Relaxed structures from a DFT study of COOH adsorbed on Ir(111) precovered with 11.6 F per nm²

They can include metastable forms and reference structures, such as a clean host or a free molecule. Learned potentials proposed many of the starting structures, and made any amorphous part.

A slab (CF12HIr96O2), relaxed in rev-vdW-DF2 with the first 64 atoms held:
112
Lattice="10.9144 0 0 -5.4572 9.4522 0 0 0 27.5" pbc="T T F"
Ir 1.364 0.788 6
Ir 4.093 0.788 6
Ir 6.822 0.788 6
Ir 9.55 0.788 6
Ir 0 3.151 6
Ir 2.729 3.151 6
Ir 5.457 3.151 6
Ir 8.186 3.151 6
Ir -1.364 5.514 6
Ir 1.364 5.514 6
Ir 4.093 5.514 6
Ir 6.822 5.514 6
Ir -2.729 7.877 6
Ir 0 7.877 6
Ir 2.729 7.877 6
Ir 5.457 7.877 6
Ir 0 0 8.228
Ir 2.729 0 8.228
Ir 5.457 0 8.228
Ir 8.186 0 8.228
Ir -1.364 2.363 8.228
Ir 1.364 2.363 8.228
Ir 4.093 2.363 8.228
Ir 6.822 2.363 8.228
Ir -2.729 4.726 8.228
Ir 0 4.726 8.228
Ir 2.729 4.726 8.228
Ir 5.457 4.726 8.228
Ir -4.093 7.089 8.228
Ir -1.364 7.089 8.228
Ir 1.364 7.089 8.228
Ir 4.093 7.089 8.228
Ir 0 1.575 10.456
Ir 2.729 1.575 10.456
Ir 5.457 1.575 10.456
Ir 8.186 1.575 10.456
Ir -1.364 3.938 10.456
Ir 1.364 3.938 10.456
Ir 4.093 3.938 10.456
Ir 6.822 3.938 10.456
Ir -2.729 6.301 10.456
Ir 0 6.301 10.456
Ir 2.729 6.301 10.456
Ir 5.457 6.301 10.456
Ir -4.093 8.665 10.456
Ir -1.364 8.665 10.456
Ir 1.364 8.665 10.456
Ir 4.093 8.665 10.456
Ir 1.364 0.788 12.684
Ir 4.093 0.788 12.684
Ir 6.822 0.788 12.684
Ir 9.55 0.788 12.684
Ir 0 3.151 12.684
Ir 2.729 3.151 12.684
Ir 5.457 3.151 12.684
Ir 8.186 3.151 12.684
Ir -1.364 5.514 12.684
Ir 1.364 5.514 12.684
Ir 4.093 5.514 12.684
Ir 6.822 5.514 12.684
Ir -2.729 7.877 12.684
Ir 0 7.877 12.684
Ir 2.729 7.877 12.684
Ir 5.457 7.877 12.684
Ir 5.453 0.008 14.901
Ir 8.212 0.005 14.921
Ir 6.825 2.356 14.948
Ir 0.007 4.708 14.917
Ir 8.19 4.7 14.912
Ir -1.361 7.084 14.856
Ir 1.382 7.076 14.882
Ir 4.097 7.085 14.948
Ir 6.811 7.098 14.917
Ir 0.012 0.004 14.958
Ir 2.734 0.001 14.952
Ir -1.35 2.359 14.957
Ir 1.372 2.36 14.968
Ir 4.092 2.362 14.955
Ir 2.731 4.722 14.951
Ir 5.458 4.719 14.95
Ir -2.717 6.3 17.016
Ir 1.369 8.654 17.017
Ir 5.467 1.535 17.097
Ir 0.011 1.575 17.112
Ir 2.747 1.558 17.111
Ir 8.184 1.555 17.102
Ir 4.09 3.939 17.101
Ir 6.837 3.943 17.097
Ir -1.364 3.965 17.092
Ir 1.346 3.976 17.111
Ir -0.022 6.332 17.115
Ir 2.703 6.321 17.093
Ir 5.483 6.301 17.093
Ir -4.054 8.639 17.101
Ir -1.331 8.619 17.114
Ir 4.086 8.658 17.1
F 2.751 1.548 19.007
F 5.473 1.465 19.002
F 8.172 1.527 19
F 0.016 1.576 19.003
F 4.091 3.939 18.994
F -1.386 4.004 19.009
F 6.849 3.96 18.995
F 5.506 6.298 18.992
F 2.681 6.368 19.01
C -0.354 6.914 19.02
F -3.996 8.597 19.006
F 4.074 8.658 18.999
F 1.291 4.067 19.054
O -0.986 8.022 19.126
H 0.487 5.434 19.855
O -0.001 6.28 20.085

A slab (CF12HIr96O2), relaxed in rev-vdW-DF2 with the first 64 atoms held:
112
Lattice="10.9144 0 0 -5.4572 9.4522 0 0 0 27.5" pbc="T T F"
Ir 1.364 0.788 6
Ir 4.093 0.788 6
Ir 6.822 0.788 6
Ir 9.55 0.788 6
Ir 0 3.151 6
Ir 2.729 3.151 6
Ir 5.457 3.151 6
Ir 8.186 3.151 6
Ir -1.364 5.514 6
Ir 1.364 5.514 6
Ir 4.093 5.514 6
Ir 6.822 5.514 6
Ir -2.729 7.877 6
Ir 0 7.877 6
Ir 2.729 7.877 6
Ir 5.457 7.877 6
Ir 0 0 8.228
Ir 2.729 0 8.228
Ir 5.457 0 8.228
Ir 8.186 0 8.228
Ir -1.364 2.363 8.228
Ir 1.364 2.363 8.228
Ir 4.093 2.363 8.228
Ir 6.822 2.363 8.228
Ir -2.729 4.726 8.228
Ir 0 4.726 8.228
Ir 2.729 4.726 8.228
Ir 5.457 4.726 8.228
Ir -4.093 7.089 8.228
Ir -1.364 7.089 8.228
Ir 1.364 7.089 8.228
Ir 4.093 7.089 8.228
Ir 0 1.575 10.456
Ir 2.729 1.575 10.456
Ir 5.457 1.575 10.456
Ir 8.186 1.575 10.456
Ir -1.364 3.938 10.456
Ir 1.364 3.938 10.456
Ir 4.093 3.938 10.456
Ir 6.822 3.938 10.456
Ir -2.729 6.301 10.456
Ir 0 6.301 10.456
Ir 2.729 6.301 10.456
Ir 5.457 6.301 10.456
Ir -4.093 8.665 10.456
Ir -1.364 8.665 10.456
Ir 1.364 8.665 10.456
Ir 4.093 8.665 10.456
Ir 1.364 0.788 12.684
Ir 4.093 0.788 12.684
Ir 6.822 0.788 12.684
Ir 9.55 0.788 12.684
Ir 0 3.151 12.684
Ir 2.729 3.151 12.684
Ir 5.457 3.151 12.684
Ir 8.186 3.151 12.684
Ir -1.364 5.514 12.684
Ir 1.364 5.514 12.684
Ir 4.093 5.514 12.684
Ir 6.822 5.514 12.684
Ir -2.729 7.877 12.684
Ir 0 7.877 12.684
Ir 2.729 7.877 12.684
Ir 5.457 7.877 12.684
Ir 6.834 2.348 14.876
Ir 9.56 2.343 14.914
Ir 1.366 2.365 14.945
Ir 4.08 2.35 14.894
Ir -2.717 4.74 14.88
Ir 0.032 4.738 14.923
Ir 5.444 4.733 14.897
Ir -4.089 7.091 14.947
Ir -2.726 9.441 14.948
Ir 0.006 9.434 14.923
Ir 2.739 4.724 14.96
Ir -1.35 7.09 14.951
Ir 1.377 7.091 14.968
Ir 4.093 7.088 14.959
Ir -5.452 9.442 14.954
Ir 2.729 9.445 14.95
Ir -1.381 3.935 17.034
Ir 6.866 3.932 17.009
Ir -0.015 1.594 17.09
Ir 2.729 1.573 17.081
Ir 5.462 1.61 17.107
Ir 8.174 1.611 17.092
Ir 1.367 3.935 17.102
Ir 4.147 3.907 17.111
Ir -2.716 6.258 17.095
Ir 0.004 6.284 17.11
Ir 2.749 6.284 17.116
Ir 5.475 6.259 17.098
Ir -4.088 8.648 17.097
Ir -1.351 8.67 17.097
Ir 1.353 8.704 17.115
Ir 4.087 8.665 17.105
F 2.682 1.539 18.99
F -0.032 1.614 18.989
F 8.175 1.732 19.019
C 5.186 2.24 19.012
F 1.374 3.929 19.004
F -2.717 6.157 19.005
F 5.484 6.197 19.003
F -0.002 6.264 19.009
F 2.753 6.276 19.011
F -4.092 8.636 18.987
F -1.357 8.67 19.003
F 4.088 8.669 18.998
O 4.615 3.382 19.104
F 1.307 8.809 19.058
H 5.988 0.744 19.851
O 5.528 1.608 20.078

A slab (CF12HIr96O2), relaxed in rev-vdW-DF2 with the first 64 atoms held:
112
Lattice="10.9144 0 0 -5.4572 9.4522 0 0 0 27.5" pbc="T T F"
Ir 1.364 0.788 6
Ir 4.093 0.788 6
Ir 6.822 0.788 6
Ir 9.55 0.788 6
Ir 0 3.151 6
Ir 2.729 3.151 6
Ir 5.457 3.151 6
Ir 8.186 3.151 6
Ir -1.364 5.514 6
Ir 1.364 5.514 6
Ir 4.093 5.514 6
Ir 6.822 5.514 6
Ir -2.729 7.877 6
Ir 0 7.877 6
Ir 2.729 7.877 6
Ir 5.457 7.877 6
Ir 0 0 8.228
Ir 2.729 0 8.228
Ir 5.457 0 8.228
Ir 8.186 0 8.228
Ir -1.364 2.363 8.228
Ir 1.364 2.363 8.228
Ir 4.093 2.363 8.228
Ir 6.822 2.363 8.228
Ir -2.729 4.726 8.228
Ir 0 4.726 8.228
Ir 2.729 4.726 8.228
Ir 5.457 4.726 8.228
Ir -4.093 7.089 8.228
Ir -1.364 7.089 8.228
Ir 1.364 7.089 8.228
Ir 4.093 7.089 8.228
Ir 0 1.575 10.456
Ir 2.729 1.575 10.456
Ir 5.457 1.575 10.456
Ir 8.186 1.575 10.456
Ir -1.364 3.938 10.456
Ir 1.364 3.938 10.456
Ir 4.093 3.938 10.456
Ir 6.822 3.938 10.456
Ir -2.729 6.301 10.456
Ir 0 6.301 10.456
Ir 2.729 6.301 10.456
Ir 5.457 6.301 10.456
Ir -4.093 8.665 10.456
Ir -1.364 8.665 10.456
Ir 1.364 8.665 10.456
Ir 4.093 8.665 10.456
Ir 1.364 0.788 12.684
Ir 4.093 0.788 12.684
Ir 6.822 0.788 12.684
Ir 9.55 0.788 12.684
Ir 0 3.151 12.684
Ir 2.729 3.151 12.684
Ir 5.457 3.151 12.684
Ir 8.186 3.151 12.684
Ir -1.364 5.514 12.684
Ir 1.364 5.514 12.684
Ir 4.093 5.514 12.684
Ir 6.822 5.514 12.684
Ir -2.729 7.877 12.684
Ir 0 7.877 12.684
Ir 2.729 7.877 12.684
Ir 5.457 7.877 12.684
Ir 2.73 0.018 14.876
Ir 10.907 0.003 14.948
Ir 6.808 2.349 14.898
Ir -1.354 2.367 14.92
Ir 1.365 2.371 14.948
Ir 4.093 2.372 14.945
Ir -2.723 4.715 14.946
Ir 0.02 4.721 14.944
Ir -1.34 7.073 14.877
Ir 6.805 7.071 14.883
Ir 0.006 9.44 14.943
Ir 2.735 9.439 14.925
Ir 2.743 4.727 14.962
Ir 5.461 4.719 14.959
Ir 1.384 7.084 14.953
Ir 4.095 7.085 14.963
Ir -2.73 6.292 17.039
Ir -1.377 8.648 17.029
Ir -4.093 8.657 17.029
Ir 2.724 1.544 17.084
Ir 5.438 1.544 17.078
Ir -0.008 1.564 17.099
Ir 8.168 1.603 17.119
Ir 1.378 3.936 17.102
Ir 4.122 3.931 17.108
Ir 6.857 3.911 17.132
Ir -1.342 3.953 17.086
Ir -0.014 6.317 17.082
Ir 2.744 6.308 17.112
Ir 5.501 6.302 17.109
Ir 1.366 8.674 17.099
Ir 4.093 8.696 17.117
F -2.679 7.887 18.691
F 2.703 1.429 18.987
F 5.33 1.423 18.989
F 0.009 1.559 19.012
C 7.803 2.205 19.024
F 1.396 3.934 18.994
F 4.15 3.921 19.005
F -1.269 4.01 18.998
F 2.749 6.308 19.004
F 5.603 6.343 19.021
F -0.103 6.388 18.987
F 1.342 8.669 19.01
O 7.161 3.306 19.111
F 4.042 8.783 19.064
H 8.646 0.735 19.869
O 8.154 1.578 20.091
